Relaxed structures: Cu(111) on ZrO2(100) (polar orthorhombic hafnia structure)

The metal film is strained to fit the substrate, and the learned potential PET-MAD placed it. DFT then relaxed the substrate's upper half and the film's two nearest planes, with the rest of the film rigid.

The substrate's slab alone (48 O and 24 Zr atoms), relaxed in r2SCAN+rVV10:
72
Lattice="5.0613 0 0 0 15.253 0 0 0 28.9545" pbc="T T F"
O 0.03 1.287 5.5
O 0.03 6.371 5.5
O 0.03 11.456 5.5
O 2.501 4.002 5.714
O 2.501 9.087 5.714
O 2.501 14.171 5.714
Zr 1.214 2.564 6.45
Zr 1.214 7.648 6.45
Zr 1.214 12.732 6.45
Zr 3.838 0.098 6.616
Zr 3.838 5.182 6.616
Zr 3.838 10.267 6.616
O 2.753 1.661 7.29
O 2.753 6.746 7.29
O 2.753 11.83 7.29
O 0.113 3.856 7.591
O 0.113 8.941 7.591
O 0.113 14.025 7.591
O 0.116 1.322 8.09
O 0.116 6.407 8.09
O 0.116 11.491 8.09
O 2.794 4.3 8.458
O 2.794 9.384 8.458
O 2.794 14.468 8.458
Zr 3.843 2.582 9.055
Zr 3.843 7.666 9.055
Zr 3.843 12.751 9.055
Zr 1.164 0.035 9.337
Zr 1.164 5.119 9.337
Zr 1.164 10.203 9.337
O 2.177 1.831 9.902
O 2.177 6.916 9.902
O 2.177 12 9.902
O 4.868 3.813 10.425
O 4.868 8.898 10.425
O 4.868 13.982 10.425
O 4.868 1.271 10.615
O 4.868 6.356 10.615
O 4.868 11.44 10.615
O 2.193 4.337 11.105
O 2.193 9.421 11.105
O 2.193 14.506 11.105
Zr 1.165 2.571 11.699
Zr 1.165 7.655 11.699
Zr 1.165 12.74 11.699
Zr 3.84 0.028 11.976
Zr 3.84 5.113 11.976
Zr 3.84 10.197 11.976
O 2.784 1.733 12.58
O 2.784 6.817 12.58
O 2.784 11.902 12.58
O 0.116 3.861 12.944
O 0.116 8.946 12.944
O 0.116 14.03 12.944
O 0.109 1.308 13.447
O 0.109 6.393 13.447
O 0.109 11.477 13.447
O 2.746 4.185 13.733
O 2.746 9.27 13.733
O 2.746 14.354 13.733
Zr 3.837 2.631 14.419
Zr 3.837 7.715 14.419
Zr 3.837 12.799 14.419
Zr 1.214 0.013 14.579
Zr 1.214 5.098 14.579
Zr 1.214 10.182 14.579
O 2.502 1.447 15.32
O 2.502 6.532 15.32
O 2.502 11.616 15.32
O 0.027 3.823 15.531
O 0.027 8.908 15.531
O 0.027 13.992 15.531

The strained film alone (56 Cu atoms), relaxed in r2SCAN+rVV10:
56
Lattice="5.0613 0 0 0 15.253 0 0 0 28.9545" pbc="T T F"
Cu 0.208 0.423 17.748
Cu 2.738 0.423 17.748
Cu 1.654 2.602 17.748
Cu 4.184 2.602 17.748
Cu 0.569 4.781 17.748
Cu 3.1 4.781 17.748
Cu 2.015 6.96 17.748
Cu 4.546 6.96 17.748
Cu 0.931 9.139 17.748
Cu 3.461 9.139 17.748
Cu 2.377 11.318 17.748
Cu 4.907 11.318 17.748
Cu 1.292 13.497 17.748
Cu 3.823 13.497 17.748
Cu 1.438 1.16 19.779
Cu 3.969 1.16 19.779
Cu 0.353 3.339 19.779
Cu 2.884 3.339 19.779
Cu 1.799 5.518 19.779
Cu 4.33 5.518 19.779
Cu 0.715 7.697 19.779
Cu 3.246 7.697 19.779
Cu 2.161 9.876 19.779
Cu 4.692 9.876 19.779
Cu 1.076 12.055 19.779
Cu 3.607 12.055 19.779
Cu 2.522 14.233 19.779
Cu 5.053 14.233 19.779
Cu 0.143 1.896 21.823
Cu 2.674 1.896 21.823
Cu 1.589 4.075 21.823
Cu 4.12 4.075 21.823
Cu 0.505 6.254 21.823
Cu 3.035 6.254 21.823
Cu 1.951 8.433 21.823
Cu 4.482 8.433 21.823
Cu 0.866 10.612 21.823
Cu 3.397 10.612 21.823
Cu 2.312 12.791 21.823
Cu 4.843 12.791 21.823
Cu 1.228 14.97 21.823
Cu 3.759 14.97 21.823
Cu 0.023 0.443 23.879
Cu 2.553 0.443 23.879
Cu 1.469 2.622 23.879
Cu 4 2.622 23.879
Cu 0.384 4.801 23.879
Cu 2.915 4.801 23.879
Cu 1.83 6.98 23.879
Cu 4.361 6.98 23.879
Cu 0.746 9.159 23.879
Cu 3.277 9.159 23.879
Cu 2.192 11.338 23.879
Cu 4.723 11.338 23.879
Cu 1.107 13.517 23.879
Cu 3.638 13.517 23.879
